Relaxed structures from a DFT study of interstitial H near the interface of amorphous Al2O3 on amorphous InGa3Zn2O8

They can include metastable forms and reference structures, such as a clean host or a free molecule. Learned potentials proposed many of the starting structures, and made any amorphous part.

A periodic cell (Al52Ga30HIn10O158Zn20, charge +1), relaxed in r2SCAN:
271
Lattice="11 0 0 0 11 0 0 0 25.3497" pbc="T T T"
O 7.858 9.373 0.203
Ga 8.325 3.927 0.286
O 0.279 9.911 0.286
In 2.509 3.9 0.444
O 5.577 7.194 0.641
Zn 7.522 0.311 0.665
Zn 3.597 0.672 0.7
Ga 9.577 9.098 0.925
Ga 5.529 5.244 0.963
Ga 3.45 7.356 0.987
O 3.675 5.477 1.138
O 8.947 5.499 1.114
O 5.81 3.206 1.204
O 1.526 7.737 1.176
In 10.994 6.206 1.262
O 8.984 2.848 1.634
O 2.998 2.289 1.684
Zn 10.928 2.874 1.722
O 3.287 10.082 1.721
O 0.351 0.994 1.78
Zn 1.431 9.698 1.914
O 8.974 10.556 2.124
O 6.268 0.358 2.173
O 0.796 4.47 2.32
O 9.861 7.798 2.318
Ga 6.034 2.099 2.622
O 5.995 5.531 2.791
Zn 8.291 6.396 2.761
O 3.937 7.808 2.774
O 7.247 8.002 3.068
Ga 10.267 0.375 3.171
Zn 8.707 3.648 3.334
Ga 5.619 7.301 3.375
Ga 3.844 9.853 3.448
Ga 2.821 2.011 3.467
In 7.282 10.018 3.459
O 0.365 9.831 3.604
O 0.932 6.719 3.85
O 4.644 2.547 3.866
Zn 4.772 4.585 3.91
O 7.265 2.444 3.957
Ga 10.69 8.073 3.965
O 2.856 0.335 4.122
Ga 1.263 4.812 4.08
O 9.988 1.876 4.279
O 8.703 5.247 4.308
Zn 2.777 7.137 4.308
O 5.416 9.743 4.386
O 1.747 2.949 4.58
O 3.1 5.22 4.675
O 8.662 10.682 4.921
O 2.946 8.907 5.032
Zn 1.597 10.344 5.136
Ga 8.296 1.516 5.23
O 5.163 7.217 5.191
Ga 5.485 2.453 5.568
O 5.892 4.268 5.622
O 10.01 7.993 5.637
O 0.509 4.702 5.822
Zn 10.691 2.91 5.878
Ga 4.609 8.851 5.985
O 6.64 1.14 6.129
In 7.793 5.003 6.224
Zn 4.779 5.851 6.431
O 8.743 2.868 6.509
In 2.426 3.861 6.538
Zn 10.736 6.329 6.597
O 4.038 2.442 6.734
In 9.107 9.572 6.7
O 0.532 10.289 6.688
O 4.52 10.448 6.993
O 7.071 9.162 7.205
O 0.943 2.456 7.447
Ga 6.295 10.809 7.413
O 9.181 5.741 7.501
O 1.329 7.05 7.471
O 6.296 6.003 7.668
Zn 1.478 0.575 7.777
O 3.617 5.088 7.765
O 4.195 8.046 7.801
Ga 0.84 8.739 7.773
O 8.825 0.25 8.096
Ga 4.418 1.929 8.451
In 8.022 2.222 8.491
O 10.101 8.841 8.478
O 6.105 1.184 8.711
Zn 2.865 6.702 8.723
Ga 3.839 9.792 8.677
In 6.16 7.826 8.778
O 3.128 0.744 8.899
O 2.005 9.546 8.896
Ga 5.437 4.828 8.972
O 7.12 4.001 9.111
Ga 0.363 2.733 9.221
Zn 8.791 5.107 9.257
O 9.643 3.219 9.54
O 5.481 9.727 9.613
O 0.236 0.87 9.712
O 4.483 3.289 9.682
O 1.595 3.952 9.846
Ga 9.572 10.942 9.802
Ga 9.49 7.915 9.931
O 4.857 6.3 9.989
O 7.754 7.369 10.008
Zn 1.898 0.036 10.377
O 10.022 6.234 10.419
Zn 6.272 0.266 10.562
O 8.192 1.013 10.584
O 2.1 6.929 10.631
Ga 3.057 3.326 10.841
O 9.791 9.483 11.001
In 0.736 5.413 11.209
O 3.002 9.797 11.318
O 2.43 1.726 11.53
In 9.143 2.604 11.683
Zn 7.833 6.28 11.678
Ga 4.41 6.341 11.784
Ga 2.228 8.285 11.927
O 5.346 0.938 12.148
O 10.942 3.592 12.069
O 3.53 4.644 12.055
O 8.152 4.443 12.152
O 6.08 6.802 12.458
Zn 3.637 0.151 12.556
O 10.275 1.056 12.821
Ga 1.066 1.493 12.831
Ga 9.882 9.13 12.851
O 3.489 7.421 13.01
O 8.486 7.878 12.976
O 0.629 8.337 12.99
O 0.728 5.659 13.33
Ga 6.166 1.87 13.464
O 1.964 0.043 13.55
Ga 6.776 8.031 13.637
O 8.016 2.096 13.659
O 5.972 3.672 13.739
Al 0.138 4.085 13.826
Al 7.811 4.099 13.847
Zn 4.095 4.173 13.792
O 1.346 2.805 14.028
O 6.198 9.884 14.002
H 5.216 9.709 14.13
Al 0.761 7.097 14.29
O 9.652 10.026 14.452
Ga 9.436 0.948 14.59
O 9.524 4.062 14.602
O 7.492 5.618 14.82
Al 3.768 7.591 14.942
O 3.572 9.359 14.877
O 4.198 5.736 15.072
O 5.481 1.363 15.175
O 5.808 7.579 15.188
Al 2.214 10.44 15.2
O 10.364 7.28 15.316
O 2.107 6.872 15.357
O 3.296 3.456 15.516
Al 6.377 10.877 15.557
Al 5.87 5.767 15.685
Al 8.83 6.465 15.721
Al 1.498 2.523 15.796
O 8.026 0.356 15.939
O 10.547 1.911 15.875
O 0.824 4.302 15.886
Al 2.53 5.154 15.853
Al 10.004 8.992 15.938
O 2.352 1 16.029
O 0.752 9.632 15.985
O 8.313 8.189 16.095
Al 4.782 2.723 16.196
Al 9.863 3.576 16.378
O 5.845 4.118 16.525
O 5.747 9.736 16.69
Al 6.683 8.177 16.785
O 8.16 2.872 16.963
O 9.044 5.187 16.957
O 4.052 7.654 17.098
O 6.729 6.346 17.24
Al 7.376 4.411 17.392
Al 8.039 1.216 17.509
O 2.91 10.215 17.508
O 2.641 5.256 17.607
Al 4.319 9.291 17.606
O 4.389 1.952 17.69
Al 1.185 9.625 17.719
O 1.619 2.573 17.765
Al 2.749 1.045 17.881
Al 2.851 6.912 18.146
O 10.26 9.129 18.069
O 10.416 3.488 18.202
Al 1.255 4.327 18.339
O 1.47 7.988 18.282
O 6.625 0.594 18.366
O 9.472 0.844 18.461
Al 0.022 1.815 18.519
O 6.944 8.493 18.534
O 0.977 0.208 18.558
O 0.222 5.758 18.572
Al 9.573 5.066 18.947
Al 7.34 6.782 18.986
Al 10.826 7.451 18.978
O 7.605 4.753 19.12
O 9.084 6.862 19.117
Al 5.229 1.528 19.224
Al 9.595 10.29 19.326
O 4.694 9.335 19.403
Al 6.507 9.971 19.55
O 3.435 0.914 19.649
O 3.531 6.771 19.763
O 1.945 4.256 20.079
O 6.038 6.391 20.134
O 0.565 1.901 20.234
O 6.087 2.816 20.194
O 8.127 10.224 20.248
Al 1.117 0.16 20.451
Al 6.232 4.622 20.549
O 5.684 0.362 20.606
Al 4.954 7.777 20.554
O 2.216 9.742 20.586
O 9.908 4.718 20.67
O 0.268 7.484 20.704
Al 3.885 10.492 20.695
Al 3.031 5.471 20.833
O 10.587 10.299 20.751
Al 1.389 3.024 21.248
O 6.335 8.794 21.222
O 4.454 4.55 21.369
Al 1.81 8.171 21.529
Al 6.689 1.677 21.571
Al 0.155 5.819 21.563
O 3.728 8.254 21.825
O 1.919 6.27 21.947
Al 7.708 9.654 21.886
O 8.368 2.367 21.961
O 7.285 4.868 22.036
Al 8.964 4.222 22.1
O 1.095 0.429 22.257
O 2.766 2.451 22.259
O 0.509 3.983 22.409
O 3.971 10.939 22.507
Al 10.717 10.218 22.581
Al 4.22 3.369 22.671
O 9.174 9.083 22.716
O 7.077 0.13 22.754
O 9.866 5.982 22.815
O 5.706 2.437 22.866
O 0.904 8.855 23.031
Al 2.549 0.837 23.061
O 5.09 6.409 23.296
Al 6.65 5.768 23.428
Al 9.335 7.48 23.539
Al 4.278 7.909 23.45
Al 5.441 10.826 23.525
Al 8.782 1.755 23.584
O 10.074 0.562 23.905
O 9.336 3.61 23.939
O 7.644 7.141 23.973
O 5.505 9.124 24.025
Al 0.109 3.987 24.088
O 4.106 3.488 24.433
O 2.966 8.034 24.61
O 2.157 0.564 24.716
Al 5.755 2.586 24.777
O 6.701 4.615 24.825
Al 1.131 8.412 24.78
O 5.186 0.847 24.936
O 7.581 1.947 24.884
O 0.966 5.198 25.002
O 10.342 7.722 24.979
Al 6.655 8.206 25.033
O 0.59 2.626 25.112
Al 0.461 0.767 25.268

A periodic cell (Al52Ga30HIn10O158Zn20, net moment 1 μB), relaxed in r2SCAN:
271
Lattice="11 0 0 0 11 0 0 0 25.3497" pbc="T T T"
Ga 8.349 3.922 0.222
O 7.854 9.39 0.207
O 0.267 9.911 0.272
In 2.492 3.91 0.438
Zn 7.549 0.341 0.724
Zn 3.585 0.687 0.688
O 5.585 7.195 0.695
Ga 9.569 9.101 0.919
Ga 5.522 5.233 0.957
Ga 3.431 7.351 0.986
O 3.667 5.478 1.144
O 8.937 5.482 1.136
O 5.769 3.199 1.201
O 1.506 7.736 1.181
In 10.976 6.201 1.257
O 8.968 2.837 1.593
O 2.972 2.296 1.673
Zn 10.909 2.867 1.694
O 3.281 10.097 1.71
O 0.346 0.987 1.756
Zn 1.426 9.712 1.893
O 8.966 10.567 2.125
O 6.253 0.362 2.188
O 0.786 4.459 2.305
O 9.847 7.811 2.315
Ga 6.021 2.111 2.622
Zn 8.283 6.42 2.747
O 5.996 5.516 2.786
O 3.922 7.821 2.764
O 7.236 8.019 3.058
Ga 10.268 0.388 3.157
Zn 8.693 3.701 3.261
Ga 5.611 7.293 3.32
Ga 3.849 9.866 3.43
Ga 2.804 2.022 3.457
In 7.279 10.026 3.479
O 0.36 9.838 3.588
O 0.917 6.718 3.825
O 7.275 2.493 3.916
O 4.626 2.561 3.861
Zn 4.763 4.6 3.912
Ga 10.684 8.078 3.955
O 2.865 0.348 4.118
Ga 1.241 4.814 4.063
O 9.996 1.891 4.251
O 8.714 5.271 4.288
Zn 2.762 7.136 4.284
O 5.407 9.763 4.395
O 1.732 2.953 4.582
O 3.081 5.224 4.663
O 8.664 10.709 4.926
O 2.939 8.902 5.009
O 5.169 7.212 5.147
Zn 1.591 10.329 5.091
Ga 8.296 1.557 5.181
Ga 5.436 2.472 5.571
O 5.877 4.271 5.632
O 10.053 8.043 5.648
Zn 10.697 2.922 5.844
O 0.499 4.724 5.81
Ga 4.598 8.834 5.951
O 6.62 1.159 6.053
In 7.814 5.005 6.196
Zn 4.811 5.882 6.429
O 8.74 2.885 6.485
In 2.429 3.922 6.523
Zn 10.749 6.36 6.601
O 3.987 2.413 6.741
In 9.139 9.616 6.716
O 0.658 10.337 6.729
O 4.501 10.442 6.972
O 7.099 9.205 7.227
Ga 6.282 10.834 7.306
O 0.951 2.487 7.434
O 1.365 7.064 7.446
O 9.194 5.753 7.491
Zn 1.708 0.699 7.559
O 6.338 6.016 7.655
O 3.652 5.102 7.763
O 4.245 8.031 7.752
Ga 0.899 8.764 7.775
O 8.935 0.295 8.098
Ga 4.44 1.919 8.456
In 8.042 2.23 8.467
O 10.156 8.846 8.468
O 6.122 1.149 8.663
Zn 2.884 6.718 8.712
Ga 3.876 9.757 8.654
In 6.202 7.84 8.771
O 3.138 0.718 8.891
Ga 5.462 4.843 8.942
O 2.086 9.414 8.982
O 7.128 3.997 9.125
Ga 0.36 2.731 9.194
Zn 8.772 5.137 9.245
O 9.65 3.246 9.552
O 4.514 3.297 9.657
O 5.433 9.674 9.691
Ga 9.596 10.961 9.829
O 0.217 0.956 9.904
O 1.593 3.95 9.865
Ga 9.53 7.92 9.915
O 4.867 6.317 9.96
O 7.794 7.371 9.995
Zn 1.829 10.965 10.277
O 10.031 6.231 10.426
Zn 6.32 0.218 10.526
O 8.18 1.005 10.569
O 2.095 6.911 10.632
Ga 3.108 3.379 10.813
O 9.833 9.478 11.002
In 0.728 5.397 11.197
O 2.837 9.863 11.441
O 2.486 1.779 11.527
In 9.079 2.609 11.652
Zn 7.901 6.333 11.729
Ga 4.485 6.373 11.762
Ga 2.19 8.258 11.9
O 5.378 1.072 12.019
O 3.569 4.688 12.048
O 10.979 3.497 12.111
O 8.217 4.474 12.167
Zn 3.737 0.227 12.37
O 6.123 6.885 12.433
Ga 0.895 1.805 12.495
O 10.28 0.999 12.788
Ga 9.874 9.129 12.853
O 3.536 7.486 12.961
O 8.538 7.843 13.001
O 0.661 8.364 13.051
O 0.645 5.646 13.298
Ga 6.214 1.851 13.418
O 8.057 2.105 13.639
Ga 6.771 8.235 13.55
O 2.184 0.242 13.672
O 6.018 3.662 13.707
Zn 4.148 4.13 13.76
Al 7.839 4.104 13.849
O 6.579 10.031 13.787
Al 0.181 4.079 13.941
O 1.346 2.696 14.032
H 2.331 1.123 14.066
Al 0.726 7.065 14.294
O 9.731 10.022 14.463
Ga 9.464 0.933 14.576
O 9.535 4.028 14.631
O 7.511 5.611 14.816
Al 3.788 7.5 14.787
O 4.232 5.705 15.01
O 5.522 1.35 15.123
O 5.793 7.615 15.111
O 3.437 9.269 15.138
O 2.138 6.823 15.265
Al 2.1 10.42 15.288
Al 6.489 10.832 15.326
O 10.37 7.27 15.368
O 3.325 3.424 15.49
Al 5.895 5.799 15.643
Al 8.803 6.484 15.744
Al 1.468 2.527 15.838
O 0.88 4.319 15.784
Al 2.583 5.14 15.844
O 8.08 0.372 15.921
O 10.555 1.92 15.907
Al 9.98 8.989 15.956
O 2.311 0.983 16.075
O 8.308 8.209 16.113
O 0.71 9.645 16.068
Al 4.825 2.7 16.169
Al 9.779 3.542 16.411
O 5.838 4.137 16.503
O 5.787 9.795 16.544
Al 6.643 8.21 16.766
Al 4.139 9.315 16.802
O 8.115 2.868 16.982
O 9.027 5.178 16.957
O 4.143 7.613 17.081
O 6.741 6.372 17.203
Al 7.348 4.433 17.396
Al 8.025 1.197 17.491
O 2.644 5.292 17.598
O 2.929 10.204 17.593
O 4.384 1.953 17.667
O 1.618 2.606 17.772
Al 1.186 9.619 17.814
Al 2.756 1.046 17.928
O 10.28 9.127 18.136
O 10.389 3.479 18.194
Al 2.936 6.955 18.167
O 1.485 7.952 18.248
O 6.606 0.607 18.35
Al 1.288 4.35 18.381
O 9.446 0.826 18.482
Al 10.998 1.819 18.537
O 6.943 8.54 18.495
O 0.99 0.24 18.578
O 0.206 5.735 18.59
Al 9.547 5.064 18.965
Al 7.334 6.838 18.964
Al 10.835 7.438 18.973
O 7.591 4.783 19.113
O 9.082 6.87 19.1
Al 5.215 1.553 19.218
Al 6.453 10.049 19.428
Al 9.54 10.266 19.358
O 4.771 9.356 19.605
O 3.465 0.938 19.667
O 3.531 6.789 19.797
O 6.044 2.901 20.139
O 1.968 4.259 20.093
O 6.031 6.44 20.102
O 0.554 1.922 20.247
O 8.052 10.128 20.24
Al 1.076 0.175 20.481
Al 6.216 4.694 20.54
O 5.766 0.451 20.633
Al 4.973 7.838 20.617
O 2.175 9.752 20.576
O 9.877 4.702 20.685
O 0.271 7.497 20.69
Al 3.862 10.471 20.682
O 10.532 10.343 20.776
Al 3.024 5.501 20.86
Al 1.384 3.039 21.266
O 4.449 4.592 21.396
Al 6.648 1.799 21.496
Al 1.805 8.167 21.541
O 6.332 8.642 21.531
Al 0.128 5.831 21.565
O 3.673 8.236 21.872
Al 7.694 9.598 21.897
O 8.327 2.354 21.965
O 7.261 4.885 22.035
O 1.886 6.268 21.959
Al 8.94 4.214 22.143
O 1.092 0.426 22.273
O 2.765 2.453 22.258
O 0.504 4.001 22.411
O 3.987 10.937 22.489
Al 10.706 10.199 22.598
Al 4.206 3.393 22.676
O 9.178 9.07 22.718
O 7.178 0.129 22.841
O 9.848 6.04 22.777
O 5.695 2.455 22.85
O 0.898 8.852 23.035
Al 2.561 0.832 23.057
Al 6.638 5.78 23.443
O 5.067 6.408 23.378
Al 8.528 1.396 23.473
Al 4.278 7.926 23.475
Al 5.45 10.824 23.53
Al 9.312 7.486 23.554
O 10.021 0.496 23.873
O 9.309 3.752 23.933
O 7.636 7.132 24.029
Al 0.073 3.981 24.084
O 5.462 9.153 24.117
O 4.09 3.499 24.431
O 2.95 8.033 24.625
O 2.144 0.562 24.706
Al 5.745 2.604 24.777
O 6.679 4.596 24.822
Al 1.119 8.403 24.781
O 5.156 0.874 24.908
O 7.565 1.928 24.87
O 0.951 5.187 24.999
O 10.332 7.718 24.986
O 0.551 2.608 25.085
Al 6.642 8.213 25.067
Al 0.436 0.765 25.239

A periodic cell (Al52Ga30HIn10O158Zn20, charge -1), relaxed in r2SCAN:
271
Lattice="11 0 0 0 11 0 0 0 25.3497" pbc="T T T"
Ga 8.363 3.916 0.223
O 7.874 9.378 0.194
O 0.29 9.891 0.261
In 2.497 3.89 0.456
O 5.571 7.166 0.644
Zn 7.598 0.348 0.736
Zn 3.611 0.662 0.707
Ga 9.584 9.085 0.922
Ga 5.527 5.218 0.972
Ga 3.445 7.336 0.997
O 3.671 5.46 1.147
O 8.948 5.478 1.116
O 5.775 3.196 1.202
O 1.521 7.718 1.183
In 10.994 6.179 1.273
O 8.98 2.825 1.586
O 2.992 2.271 1.676
Zn 10.919 2.836 1.717
O 3.298 10.053 1.696
O 0.352 0.956 1.77
Zn 1.434 9.707 1.904
O 8.984 10.556 2.103
O 6.264 0.353 2.166
O 0.817 4.429 2.293
O 9.857 7.795 2.313
Ga 6.026 2.097 2.622
Zn 8.287 6.402 2.739
O 5.998 5.513 2.792
O 3.936 7.791 2.776
O 7.231 8.009 3.006
Ga 10.264 0.357 3.19
Zn 8.728 3.659 3.283
Ga 5.623 7.283 3.369
Ga 3.848 9.825 3.43
Ga 2.819 1.997 3.464
In 7.28 10.013 3.463
O 0.373 9.811 3.594
O 0.925 6.689 3.804
O 4.638 2.531 3.866
O 7.284 2.471 3.908
Zn 4.771 4.574 3.919
Ga 10.695 8.052 3.957
O 2.86 0.31 4.094
Ga 1.264 4.782 4.065
O 9.996 1.907 4.234
O 8.724 5.26 4.271
Zn 2.762 7.118 4.302
O 5.415 9.725 4.376
O 1.747 2.933 4.576
O 3.092 5.212 4.663
O 8.709 10.703 4.864
O 2.954 8.881 5.025
Zn 1.607 10.318 5.121
Ga 8.296 1.54 5.187
O 5.199 7.198 5.184
Ga 5.451 2.442 5.583
O 5.886 4.249 5.62
O 10.04 7.995 5.641
O 0.502 4.698 5.803
Zn 10.697 2.893 5.861
O 6.632 1.113 6.049
Ga 4.623 8.829 5.975
In 7.817 5 6.179
Zn 4.812 5.839 6.434
O 8.729 2.886 6.474
In 2.421 3.878 6.553
Zn 10.743 6.317 6.594
O 4.006 2.409 6.744
In 9.126 9.59 6.674
O 0.578 10.294 6.699
O 4.527 10.433 6.984
O 7.084 9.154 7.169
O 0.939 2.447 7.427
Ga 6.313 10.809 7.361
O 9.178 5.757 7.495
O 1.318 7.037 7.495
Zn 1.592 0.614 7.673
O 6.338 5.976 7.668
O 3.644 5.088 7.768
O 4.232 8.022 7.771
Ga 0.847 8.741 7.776
O 8.839 0.266 8.047
Ga 4.428 1.903 8.461
In 8.027 2.228 8.457
O 10.111 8.903 8.517
O 6.12 1.16 8.676
Zn 2.892 6.713 8.698
Ga 3.872 9.76 8.669
In 6.209 7.817 8.757
O 3.135 0.708 8.913
O 2.052 9.459 8.917
Ga 5.468 4.819 8.968
Ga 0.368 2.698 9.206
O 7.134 3.985 9.203
Zn 8.78 5.101 9.236
O 9.649 3.208 9.522
O 5.487 9.681 9.631
O 4.514 3.281 9.673
Ga 9.593 10.877 9.747
O 0.229 0.864 9.775
O 1.62 3.943 9.796
Ga 9.509 7.905 9.941
O 4.867 6.303 9.971
O 7.77 7.376 10.041
Zn 1.842 10.941 10.321
O 10.013 6.208 10.423
Zn 6.319 0.206 10.543
O 8.204 0.935 10.566
O 2.102 6.931 10.638
Ga 3.089 3.361 10.809
O 9.858 9.447 11.04
In 0.752 5.395 11.117
O 2.999 9.781 11.314
O 2.472 1.782 11.544
In 9.095 2.551 11.612
Zn 7.902 6.276 11.729
Ga 4.481 6.352 11.765
Ga 2.217 8.272 11.915
O 0.001 3.46 11.96
O 5.337 1.02 12.052
O 3.541 4.677 12.056
O 8.256 4.425 12.216
Zn 3.638 0.23 12.389
O 6.126 6.828 12.462
Ga 1.027 1.616 12.733
O 10.254 1.106 12.873
Ga 9.872 9.087 12.87
O 3.534 7.447 12.987
O 8.548 7.788 13.042
O 0.706 8.37 13.129
O 0.541 5.64 13.269
O 1.889 0.057 13.389
Ga 6.166 1.844 13.417
Ga 6.771 8.204 13.544
Al 0.015 4.034 13.645
O 7.999 2.088 13.703
O 5.986 3.651 13.749
Zn 4.111 4.111 13.761
O 6.597 10 13.802
Al 7.832 4.04 13.878
O 1.269 2.867 14.082
Al 0.698 7.011 14.304
O 9.721 10.011 14.469
Ga 9.431 0.93 14.592
O 9.568 3.983 14.646
O 7.527 5.556 14.849
Al 3.769 7.452 14.805
Al 1.895 10.29 14.929
O 4.231 5.656 15.058
O 5.778 7.581 15.108
O 3.336 9.255 15.066
H 3.159 1.144 15.248
O 5.463 1.324 15.15
O 2.114 6.733 15.261
Al 6.493 10.824 15.32
O 10.364 7.267 15.404
O 3.325 3.361 15.533
Al 5.908 5.763 15.645
O 2.363 0.908 15.747
Al 1.419 2.519 15.837
Al 8.792 6.482 15.766
O 8.076 0.356 15.943
O 10.596 1.871 15.947
Al 2.601 5.094 15.903
Al 9.947 8.985 15.974
O 8.276 8.201 16.117
O 0.682 9.677 16.054
Al 4.856 2.7 16.224
O 0.91 4.267 16.193
Al 9.878 3.55 16.427
O 5.867 4.109 16.546
O 5.743 9.794 16.51
Al 4.069 9.381 16.701
Al 6.59 8.201 16.756
O 8.176 2.854 16.994
O 9.061 5.166 16.969
O 4.1 7.677 17.024
O 6.74 6.359 17.202
Al 7.397 4.41 17.4
Al 8.049 1.187 17.508
O 2.743 5.3 17.644
O 2.942 10.294 17.59
O 4.38 1.911 17.706
O 1.66 2.424 17.749
Al 1.209 9.634 17.774
Al 2.798 1.024 18.127
O 10.28 9.116 18.113
O 10.441 3.45 18.237
Al 1.256 4.345 18.217
Al 2.966 6.98 18.167
O 1.51 7.975 18.228
O 6.622 0.589 18.349
O 9.46 0.801 18.504
O 6.918 8.531 18.479
O 0.989 0.184 18.638
Al 0.016 1.779 18.564
O 0.217 5.749 18.564
Al 9.572 5.069 18.97
Al 7.341 6.835 18.953
Al 10.852 7.44 18.957
O 7.618 4.776 19.113
O 9.089 6.876 19.095
Al 5.266 1.524 19.256
Al 6.462 10.027 19.442
Al 9.559 10.236 19.369
O 4.783 9.347 19.643
O 3.519 0.92 19.773
O 3.554 6.808 19.799
O 1.955 4.229 20.013
O 6.086 2.886 20.138
O 6.048 6.426 20.098
O 8.069 10.075 20.235
O 0.574 1.88 20.272
Al 1.063 0.134 20.534
Al 6.236 4.682 20.537
Al 4.994 7.817 20.643
O 2.175 9.729 20.595
O 5.836 0.436 20.652
O 9.891 4.702 20.682
O 0.285 7.489 20.675
Al 3.022 5.461 20.784
O 10.522 10.316 20.811
Al 3.862 10.403 20.753
Al 1.395 3.05 21.235
O 4.447 4.559 21.348
Al 6.681 1.794 21.515
Al 1.818 8.14 21.545
O 6.354 8.62 21.546
Al 0.142 5.823 21.554
O 1.911 6.239 21.912
O 3.688 8.265 21.884
Al 7.71 9.585 21.909
O 8.357 2.345 21.971
O 7.277 4.873 22.032
Al 8.963 4.216 22.15
O 1.106 0.382 22.312
O 2.762 2.451 22.251
O 0.515 3.995 22.401
O 4.006 10.94 22.515
Al 10.711 10.166 22.637
Al 4.209 3.391 22.666
O 9.184 9.05 22.738
O 5.706 2.462 22.843
O 9.858 6.033 22.767
O 7.202 0.12 22.854
O 0.903 8.806 23.039
Al 2.574 0.84 23.075
O 5.078 6.394 23.3
Al 6.643 5.765 23.441
Al 8.552 1.393 23.485
Al 4.296 7.91 23.484
Al 9.32 7.463 23.57
Al 5.473 10.818 23.551
O 10.031 0.478 23.888
O 9.329 3.745 23.93
O 7.642 7.111 24.033
Al 0.095 3.963 24.083
O 5.478 9.142 24.121
O 4.091 3.496 24.421
O 2.963 8.001 24.622
O 2.166 0.562 24.723
Al 5.753 2.612 24.777
O 6.681 4.578 24.813
Al 1.135 8.374 24.791
O 5.166 0.881 24.907
O 7.576 1.928 24.867
O 0.965 5.175 24.993
O 10.346 7.696 24.991
O 0.56 2.59 25.088
Al 6.659 8.203 25.075
Al 0.456 0.748 25.259
